Relaxed structures from a DFT study of Ta(NMe2)5 adsorbed on 4H-SiC(0001), with one OH on each top Si atom

They can include metastable forms and reference structures, such as a clean host or a free molecule. Learned potentials proposed many of the starting structures, and made any amorphous part.

A slab (C58H54N5O12Si48Ta), relaxed in r2SCAN+rVV10 with the first 36 atoms held:
178
Lattice="10.6518 0 0 -5.3259 9.2248 0 0 0 35" pbc="T T F"
H 0 0 5
H 5.326 0 5
H 2.663 1.538 5
H 7.989 1.538 5
H 0 3.075 5
H 5.326 3.075 5
H -2.663 4.613 5
H 2.663 4.613 5
H 0 6.15 5
H 5.326 6.15 5
H -2.663 7.688 5
H 2.663 7.688 5
C 0 0 6.098
C 5.326 0 6.098
C 2.663 1.537 6.098
C 7.989 1.537 6.098
C 0 3.075 6.098
C 5.326 3.075 6.098
C -2.663 4.612 6.098
C 2.663 4.612 6.098
C 0 6.15 6.098
C 5.326 6.15 6.098
C -2.663 7.687 6.098
C 2.663 7.687 6.098
Si 3.551 0 6.729
Si 8.877 0 6.729
Si 0.888 1.537 6.729
Si 6.213 1.537 6.729
Si -1.775 3.075 6.729
Si 3.551 3.075 6.729
Si 0.888 4.612 6.729
Si 6.213 4.612 6.729
Si -1.775 6.15 6.729
Si 3.551 6.15 6.729
Si -4.438 7.687 6.729
Si 0.888 7.687 6.729
C 3.551 0.001 8.617
C 8.876 0.001 8.617
C 0.888 1.536 8.617
C 6.214 1.536 8.617
C -1.775 3.076 8.617
C 3.551 3.076 8.617
C 0.888 4.611 8.617
C 6.214 4.611 8.617
C -1.775 6.151 8.617
C 3.551 6.151 8.617
C -4.438 7.686 8.617
C 0.888 7.686 8.617
Si 2.664 1.539 9.245
Si 7.989 1.539 9.247
Si 0 3.073 9.247
Si 5.326 3.074 9.246
Si -2.663 4.614 9.247
Si 2.663 4.614 9.246
Si 0 6.148 9.246
Si 5.326 6.148 9.246
Si -2.663 7.689 9.246
Si 2.663 7.689 9.247
Si -5.326 9.223 9.246
Si 0 9.223 9.246
C 2.664 1.542 11.128
C 7.989 1.542 11.13
C 0 3.071 11.13
C 5.326 3.071 11.13
C -2.663 4.617 11.13
C 2.664 4.618 11.13
C 0 6.145 11.13
C 5.327 6.146 11.13
C -2.663 7.692 11.129
C 2.664 7.692 11.13
C 0.001 9.22 11.129
C 5.325 9.221 11.128
Si 1.775 0.007 11.761
Si 7.101 0.006 11.766
Si 4.439 1.531 11.764
Si 9.764 1.532 11.766
Si 1.777 3.082 11.763
Si 7.101 3.081 11.765
Si -0.887 4.607 11.766
Si 4.439 4.607 11.766
Si -3.55 6.156 11.765
Si 1.775 6.157 11.766
Si -0.887 7.681 11.764
Si 4.439 7.681 11.765
C 1.779 0.018 13.65
C 7.107 0.016 13.658
C 4.445 1.521 13.655
C 9.77 1.522 13.659
C 1.783 3.092 13.653
C 7.106 3.091 13.657
C -0.882 4.596 13.659
C 4.445 4.597 13.659
C -3.544 6.166 13.658
C 1.78 6.167 13.658
C -0.882 7.671 13.656
C 4.446 7.671 13.656
Si 2.675 1.555 14.259
Si 8 1.557 14.268
Si 0.015 3.057 14.263
Si 5.338 3.055 14.268
Si -2.651 4.63 14.266
Si 2.675 4.632 14.264
Si 0.011 6.131 14.269
Si 5.339 6.131 14.268
Si -2.651 7.71 14.259
Si 2.678 7.707 14.265
Si -5.313 9.207 14.266
Si 0.012 9.206 14.267
O 2.78 1.619 15.906
O 8.101 1.628 15.915
O 0.14 2.992 15.909
O 5.441 2.978 15.917
O -2.557 4.699 15.916
O 2.777 4.707 15.913
O 0.119 6.059 15.918
O 5.445 6.054 15.917
O -2.548 7.8 15.905
O 2.8 7.783 15.911
O -5.208 9.133 15.916
O 0.109 9.132 15.916
H 1.987 1.987 16.327
H 7.302 1.99 16.33
H -0.649 2.64 16.35
H 4.649 2.597 16.328
H 1.958 5.025 16.328
H 7.282 5.039 16.323
H -0.681 5.719 16.348
H 4.642 5.704 16.333
H 2.001 8.124 16.343
H -3.346 8.167 16.318
H -0.696 8.773 16.322
H 4.646 8.763 16.326
H -2.374 6.375 17.949
H 2.82 3.198 17.961
H -0.769 1.706 18.238
H -1.612 3.275 18.177
H 2.015 6.306 18.221
H 1.129 7.839 18.293
H 1.338 2.423 18.552
H -0.907 7.131 18.577
C -1.336 2.445 18.829
C 2.266 2.901 18.861
C -1.839 6.651 18.866
C 1.722 7.12 18.884
H 7.262 4.562 19.022
H 8.39 1.933 19.14
H 3.801 4.994 19.051
H 2.634 7.652 19.199
H 2.884 2.156 19.386
H -2.467 7.391 19.385
N 2.006 4.057 19.701
N -1.597 5.487 19.701
N -0.575 2.911 19.963
C 3.28 4.705 19.976
C 7.775 4.843 19.955
N 0.973 6.625 20.013
H 0.431 1.058 20.219
Ta 0.2 4.763 20.347
H -0.06 8.46 20.303
H 3.949 4.013 20.511
H 7.103 5.533 20.488
H 7.898 3.944 20.557
H 3.146 5.597 20.585
C -0.173 1.783 20.785
C 0.56 7.736 20.854
H 9.596 1.241 21.158
H 1.437 8.285 21.228
H 0.414 2.112 21.643
H -0.016 7.385 21.711
N 0.193 4.741 22.32
H 2.281 4.599 22.504
H -1.895 4.881 22.497
C 1.392 4.668 23.13
C -1.009 4.794 23.125
H -1.112 3.89 23.742
H 1.37 3.787 23.786
H 1.49 5.556 23.77
H -0.989 5.658 23.805

A slab (C58H54N5O12Si48Ta), relaxed in r2SCAN+rVV10 with the first 36 atoms held:
178
Lattice="10.6518 0 0 -5.3259 9.2248 0 0 0 35" pbc="T T F"
H 0 0 5
H 5.326 0 5
H 2.663 1.538 5
H 7.989 1.538 5
H 0 3.075 5
H 5.326 3.075 5
H -2.663 4.613 5
H 2.663 4.613 5
H 0 6.15 5
H 5.326 6.15 5
H -2.663 7.688 5
H 2.663 7.688 5
C 0 0 6.098
C 5.326 0 6.098
C 2.663 1.537 6.098
C 7.989 1.537 6.098
C 0 3.075 6.098
C 5.326 3.075 6.098
C -2.663 4.612 6.098
C 2.663 4.612 6.098
C 0 6.15 6.098
C 5.326 6.15 6.098
C -2.663 7.687 6.098
C 2.663 7.687 6.098
Si 3.551 0 6.729
Si 8.877 0 6.729
Si 0.888 1.537 6.729
Si 6.213 1.537 6.729
Si -1.775 3.075 6.729
Si 3.551 3.075 6.729
Si 0.888 4.612 6.729
Si 6.213 4.612 6.729
Si -1.775 6.15 6.729
Si 3.551 6.15 6.729
Si -4.438 7.687 6.729
Si 0.888 7.687 6.729
C 3.551 0.001 8.617
C 8.877 0.001 8.617
C 0.888 1.536 8.617
C 6.214 1.536 8.617
C -1.775 3.076 8.617
C 3.551 3.076 8.617
C 0.888 4.611 8.617
C 6.214 4.611 8.617
C -1.775 6.151 8.617
C 3.551 6.151 8.617
C -4.438 7.686 8.617
C 0.888 7.686 8.617
Si 2.663 1.539 9.246
Si 7.989 1.539 9.246
Si 0 3.073 9.246
Si 5.326 3.073 9.246
Si -2.663 4.614 9.246
Si 2.663 4.614 9.246
Si 0 6.148 9.247
Si 5.326 6.148 9.246
Si -2.663 7.689 9.246
Si 2.663 7.689 9.246
Si -5.326 9.223 9.246
Si 0 9.223 9.246
C 2.664 1.542 11.129
C 7.989 1.542 11.128
C 0.001 3.07 11.129
C 5.326 3.07 11.13
C -2.663 4.617 11.129
C 2.663 4.618 11.129
C 0 6.146 11.13
C 5.327 6.145 11.128
C -2.663 7.692 11.129
C 2.663 7.692 11.129
C 0 9.22 11.129
C 5.326 9.22 11.129
Si 1.776 0.007 11.765
Si 7.101 0.007 11.764
Si 4.439 1.531 11.765
Si 9.764 1.531 11.764
Si 1.776 3.081 11.763
Si 7.102 3.081 11.763
Si -0.888 4.606 11.764
Si 4.439 4.606 11.764
Si -3.55 6.157 11.764
Si 1.775 6.156 11.766
Si -0.888 7.682 11.764
Si 4.439 7.68 11.762
C 1.781 0.017 13.657
C 7.106 0.018 13.655
C 4.444 1.52 13.657
C 9.77 1.521 13.656
C 1.782 3.092 13.653
C 7.108 3.092 13.653
C -0.882 4.594 13.656
C 4.444 4.595 13.656
C -3.545 6.167 13.657
C 1.78 6.168 13.66
C -0.883 7.672 13.656
C 4.444 7.669 13.65
Si 2.676 1.558 14.266
Si 8.002 1.558 14.265
Si 0.015 3.055 14.263
Si 5.34 3.055 14.263
Si -2.651 4.631 14.264
Si 2.675 4.632 14.266
Si 0.009 6.131 14.264
Si 5.338 6.131 14.264
Si -2.651 7.707 14.267
Si 2.677 7.71 14.262
Si 0.013 9.205 14.267
Si 5.337 9.204 14.261
O 2.776 1.639 15.915
O 8.099 1.632 15.914
O 0.143 2.98 15.909
O 5.46 2.979 15.91
O -2.547 4.707 15.913
O 2.787 4.703 15.913
O 0.093 6.058 15.913
O 5.436 6.057 15.914
O -2.546 7.78 15.916
O 2.791 7.798 15.909
O -5.219 9.118 15.906
O 0.12 9.129 15.916
H 1.979 2.016 16.322
H 7.299 2.005 16.32
H -0.654 2.645 16.348
H 4.661 2.633 16.337
H 1.993 5.05 16.349
H 7.303 5.058 16.331
H -0.722 5.713 16.312
H 4.632 5.697 16.322
H -3.35 8.129 16.332
H 2.006 8.19 16.323
H -0.675 8.759 16.332
H 4.633 8.752 16.316
H 1.501 6.649 17.91
H 1.41 0.598 18.005
H -0.706 4.387 18.13
H 3.603 2.836 18.215
H 8.969 2.91 18.24
H 4.541 4.34 18.244
H -0.011 1.473 18.583
H 2.918 5.811 18.564
C -1.316 3.785 18.804
C 2.022 6.364 18.834
C 0.871 0.924 18.904
C 4.198 3.49 18.855
H -0.56 6.631 18.985
H 3.447 0.66 19.129
H -2.213 4.366 19.074
H 5.105 2.946 19.165
H 2.327 7.299 19.328
H 0.543 0.01 19.422
N 1.15 5.576 19.688
N 1.722 1.736 19.754
C -0.06 6.35 19.925
C 2.924 0.969 20.047
N -0.557 3.393 19.965
N 3.42 3.925 19.99
H 4.517 5.73 20.227
H 9.003 1.594 20.255
Ta 1.428 3.666 20.359
H 0.187 7.29 20.442
H -0.771 5.795 20.537
H 2.661 0.046 20.587
H 3.619 1.542 20.659
C -1.342 2.501 20.798
C 4.194 4.847 20.801
H 8.389 2.998 21.139
H 5.105 4.36 21.18
H -0.777 2.189 21.678
H 3.613 5.198 21.655
N 1.41 3.699 22.332
H 0.561 5.614 22.475
H 2.252 1.787 22.553
C 0.898 4.802 23.118
C 1.904 2.62 23.163
H 0.052 4.483 23.744
H 1.114 2.245 23.83
H 2.737 2.957 23.795
H 1.674 5.2 23.789

A slab (C58H54N5O12Si48Ta), relaxed in r2SCAN+rVV10 with the first 36 atoms held:
178
Lattice="10.6518 0 0 -5.3259 9.2248 0 0 0 35" pbc="T T F"
H 0 0 5
H 5.326 0 5
H 2.663 1.538 5
H 7.989 1.538 5
H 0 3.075 5
H 5.326 3.075 5
H -2.663 4.613 5
H 2.663 4.613 5
H 0 6.15 5
H 5.326 6.15 5
H -2.663 7.688 5
H 2.663 7.688 5
C 0 0 6.098
C 5.326 0 6.098
C 2.663 1.537 6.098
C 7.989 1.537 6.098
C 0 3.075 6.098
C 5.326 3.075 6.098
C -2.663 4.612 6.098
C 2.663 4.612 6.098
C 0 6.15 6.098
C 5.326 6.15 6.098
C -2.663 7.687 6.098
C 2.663 7.687 6.098
Si 3.551 0 6.729
Si 8.877 0 6.729
Si 0.888 1.537 6.729
Si 6.213 1.537 6.729
Si -1.775 3.075 6.729
Si 3.551 3.075 6.729
Si 0.888 4.612 6.729
Si 6.213 4.612 6.729
Si -1.775 6.15 6.729
Si 3.551 6.15 6.729
Si -4.438 7.687 6.729
Si 0.888 7.687 6.729
C 0.888 1.538 8.617
C 6.214 1.538 8.617
C -1.775 3.074 8.617
C 3.551 3.074 8.617
C 0.888 4.613 8.617
C 6.214 4.613 8.617
C -1.775 6.149 8.617
C 3.551 6.149 8.617
C -4.438 7.688 8.617
C 0.888 7.688 8.617
C -1.775 9.223 8.617
C 3.551 9.223 8.617
Si 0 0.002 9.246
Si 5.326 0.001 9.246
Si 2.663 1.536 9.245
Si 7.989 1.536 9.246
Si 0 3.076 9.246
Si 5.326 3.076 9.246
Si 2.663 4.611 9.246
Si 7.989 4.611 9.246
Si 0 6.151 9.246
Si 5.327 6.152 9.246
Si -2.663 7.685 9.246
Si 2.663 7.685 9.246
C 0 0.004 11.13
C 5.327 0.005 11.128
C 2.663 1.533 11.128
C 7.989 1.533 11.13
C 0 3.079 11.129
C 5.326 3.079 11.129
C 2.663 4.608 11.129
C 7.989 4.607 11.13
C 0 6.154 11.129
C 5.327 6.155 11.129
C -2.663 7.682 11.129
C 2.663 7.682 11.13
Si -0.887 1.544 11.765
Si 4.438 1.543 11.763
Si 1.776 3.068 11.763
Si 7.102 3.068 11.765
Si -0.888 4.619 11.764
Si 4.439 4.619 11.762
Si 1.776 6.143 11.765
Si 7.102 6.143 11.766
Si -0.887 7.694 11.762
Si 4.438 7.693 11.765
Si -3.55 9.218 11.763
Si 1.776 9.218 11.764
C -0.881 1.555 13.659
C 4.443 1.554 13.654
C 1.781 3.057 13.654
C 7.106 3.057 13.658
C -0.883 4.63 13.655
C 4.444 4.63 13.651
C 1.781 6.132 13.658
C 7.107 6.132 13.659
C -0.882 7.706 13.653
C 4.443 7.703 13.657
C -3.545 9.208 13.653
C 1.781 9.207 13.656
Si 0.013 0.018 14.263
Si 5.338 0.021 14.265
Si 2.675 1.517 14.265
Si 8.001 1.516 14.266
Si 0.013 3.097 14.265
Si 5.335 3.095 14.26
Si -2.651 4.59 14.269
Si 2.677 4.591 14.262
Si 0.01 6.171 14.262
Si 5.338 6.168 14.267
Si -2.65 7.669 14.261
Si 2.675 7.667 14.267
O 0.126 0.084 15.911
O 5.444 0.097 15.915
O 2.775 1.439 15.914
O 8.101 1.43 15.916
O 0.123 3.182 15.911
O 5.425 3.173 15.906
O -2.537 4.507 15.916
O 2.791 4.51 15.91
O 5.439 6.24 15.916
O 0.101 6.261 15.911
O -2.537 7.604 15.909
O 2.778 7.594 15.917
H 9.982 0.439 16.337
H 4.651 0.473 16.329
H 1.984 1.049 16.32
H 7.311 1.031 16.316
H -0.665 3.562 16.331
H 4.629 3.55 16.314
H 2.001 4.136 16.331
H 7.325 4.14 16.344
H 4.641 6.605 16.329
H -0.69 6.663 16.306
H -3.329 7.241 16.337
H 1.978 7.234 16.332
H 6.659 2.448 17.997
H 1.296 5.375 17.974
H 0.778 1.626 18.197
H 9.66 1.661 18.183
H -1.777 6.095 18.165
H -3.542 6.172 18.251
H 1.269 3.715 18.598
H 6.659 4.089 18.66
C -0.121 1.462 18.812
C -2.613 6.324 18.826
C 6.649 3.035 18.925
C 1.3 4.763 18.887
H -0.123 0.395 19.088
H 7.725 0.674 19.102
H 0.213 7.124 19.052
H -2.574 7.395 19.084
H 5.691 2.814 19.423
H 2.256 4.957 19.397
N 0.171 5.109 19.734
N 7.775 2.693 19.774
C 7.723 1.262 20.033
N -0.131 2.316 19.975
N -2.573 5.485 19.999
C 0.225 6.542 19.986
H 1.98 2.247 20.212
H 5.975 5.542 20.301
Ta -1.346 3.902 20.385
H 1.161 6.8 20.506
H 8.568 0.939 20.64
H 6.793 1.007 20.564
H -0.613 6.866 20.601
C 1.052 2.079 20.781
C 6.919 5.732 20.835
H 1.078 1.037 21.135
H -3.757 6.782 21.165
H 1.07 2.736 21.652
H 6.935 5.097 21.722
N -1.322 3.907 22.359
H -0.03 5.556 22.521
H 8.043 2.26 22.562
C 8.614 2.952 23.18
C -0.584 4.865 23.157
H -1.345 2.368 23.802
H 0.135 4.358 23.815
H -1.26 5.451 23.796
H 7.913 3.462 23.855

A slab (C58H54N5O12Si48Ta), relaxed in r2SCAN+rVV10 with the first 36 atoms held:
178
Lattice="10.6518 0 0 -5.3259 9.2248 0 0 0 35" pbc="T T F"
H 0 0 5
H 5.326 0 5
H 2.663 1.538 5
H 7.989 1.538 5
H 0 3.075 5
H 5.326 3.075 5
H -2.663 4.613 5
H 2.663 4.613 5
H 0 6.15 5
H 5.326 6.15 5
H -2.663 7.688 5
H 2.663 7.688 5
C 0 0 6.098
C 5.326 0 6.098
C 2.663 1.537 6.098
C 7.989 1.537 6.098
C 0 3.075 6.098
C 5.326 3.075 6.098
C -2.663 4.612 6.098
C 2.663 4.612 6.098
C 0 6.15 6.098
C 5.326 6.15 6.098
C -2.663 7.687 6.098
C 2.663 7.687 6.098
Si 3.551 0 6.729
Si 8.877 0 6.729
Si 0.888 1.537 6.729
Si 6.213 1.537 6.729
Si -1.775 3.075 6.729
Si 3.551 3.075 6.729
Si 0.888 4.612 6.729
Si 6.213 4.612 6.729
Si -1.775 6.15 6.729
Si 3.551 6.15 6.729
Si -4.438 7.687 6.729
Si 0.888 7.687 6.729
C 3.551 0.001 8.617
C 8.877 0.001 8.617
C 0.888 1.536 8.617
C 6.214 1.536 8.617
C -1.775 3.076 8.617
C 3.551 3.076 8.617
C 0.888 4.611 8.617
C 6.213 4.611 8.617
C -1.775 6.151 8.617
C 3.551 6.151 8.617
C -4.438 7.686 8.617
C 0.888 7.686 8.617
Si 2.663 1.539 9.246
Si 7.989 1.539 9.246
Si 0 3.073 9.246
Si 5.326 3.073 9.246
Si -2.663 4.614 9.245
Si 2.663 4.614 9.246
Si 0 6.149 9.246
Si 5.326 6.148 9.246
Si -2.663 7.689 9.246
Si 2.663 7.689 9.246
Si -5.326 9.223 9.246
Si 0 9.223 9.246
C 2.663 1.541 11.13
C 7.989 1.542 11.129
C 0.001 3.07 11.129
C 5.326 3.07 11.129
C -2.663 4.617 11.128
C 2.663 4.617 11.13
C 0 6.146 11.129
C 5.326 6.146 11.129
C -2.663 7.692 11.13
C 2.663 7.691 11.129
C 0 9.22 11.129
C 5.326 9.221 11.13
Si 1.775 0.006 11.765
Si 7.102 0.006 11.763
Si 4.439 1.531 11.765
Si 9.764 1.531 11.765
Si 1.776 3.08 11.764
Si 7.101 3.081 11.764
Si -0.887 4.606 11.761
Si 4.439 4.606 11.764
Si -3.551 6.155 11.764
Si 1.775 6.156 11.765
Si -0.888 7.682 11.764
Si 4.438 7.681 11.764
C 1.78 0.017 13.657
C 7.107 0.015 13.652
C 4.444 1.521 13.659
C 9.77 1.522 13.658
C 1.782 3.09 13.656
C 7.107 3.091 13.655
C -0.881 4.596 13.65
C 4.444 4.595 13.654
C -3.546 6.164 13.656
C 1.78 6.166 13.657
C -0.884 7.672 13.656
C 4.444 7.672 13.656
Si 2.675 1.556 14.268
Si 8 1.555 14.263
Si 0.013 3.058 14.263
Si 5.339 3.056 14.266
Si -2.648 4.63 14.261
Si 2.676 4.631 14.263
Si 0.01 6.132 14.263
Si 5.337 6.131 14.264
Si -2.654 7.705 14.265
Si 2.675 7.707 14.266
Si -5.314 9.206 14.267
Si 0.014 9.205 14.265
O 2.778 1.629 15.918
O 8.095 1.622 15.91
O 0.12 2.996 15.913
O 5.444 2.981 15.916
O -2.519 4.697 15.908
O 2.79 4.7 15.91
O 0.101 6.067 15.911
O 5.431 6.061 15.911
O -2.567 7.773 15.914
O 2.774 7.785 15.916
O -5.21 9.132 15.917
O 0.133 9.131 15.912
H 1.979 1.994 16.33
H 7.293 1.978 16.323
H 4.642 2.623 16.329
H -0.694 2.678 16.335
H 1.995 5.057 16.338
H -0.695 5.694 16.321
H 4.634 5.691 16.322
H -3.368 8.152 16.313
H 1.979 8.172 16.317
H -0.647 8.749 16.343
H 4.643 8.767 16.33
H 7.342 5.042 16.351
H 6.386 4.597 18.096
H -1.033 2.038 18.231
H 0.868 4.438 18.219
H 1.735 5.989 18.156
H -3.381 6.143 18.19
H -1.499 8.457 18.185
H 8.16 3.007 18.522
H -0.013 7.565 18.567
C 1.44 5.154 18.813
C 6.686 5.422 18.764
C 8.971 2.467 19.009
C -0.86 8.091 19.003
H 2.374 4.667 19.137
H 5.75 5.917 19.073
H -3.444 8.209 19.415
H 0.903 2.353 19.451
H -0.489 8.982 19.533
H 8.546 1.61 19.553
N -0.929 3.339 19.888
N 7.434 4.939 19.897
N 0.668 5.624 19.936
N -1.618 7.224 19.883
H 6.324 3.132 20.005
H 1.761 7.439 20.084
C 0.283 2.653 20.309
C -2.837 7.909 20.283
Ta -1.28 5.281 20.416
C 6.653 3.97 20.639
C 1.43 6.59 20.702
H -2.596 8.831 20.834
H 0.033 1.732 20.857
H -3.451 7.276 20.924
H 0.886 3.286 20.96
H 5.746 4.436 21.053
H 2.335 6.125 21.122
H 7.226 3.552 21.469
H 0.842 6.992 21.528
N -1.3 5.277 22.396
H -1.147 3.189 22.591
H -1.456 7.363 22.597
C -1.214 4.081 23.213
C -1.406 6.469 23.217
H -2.306 6.435 23.847
H -2.099 3.982 23.858
H -0.332 4.112 23.868
H -0.539 6.563 23.886
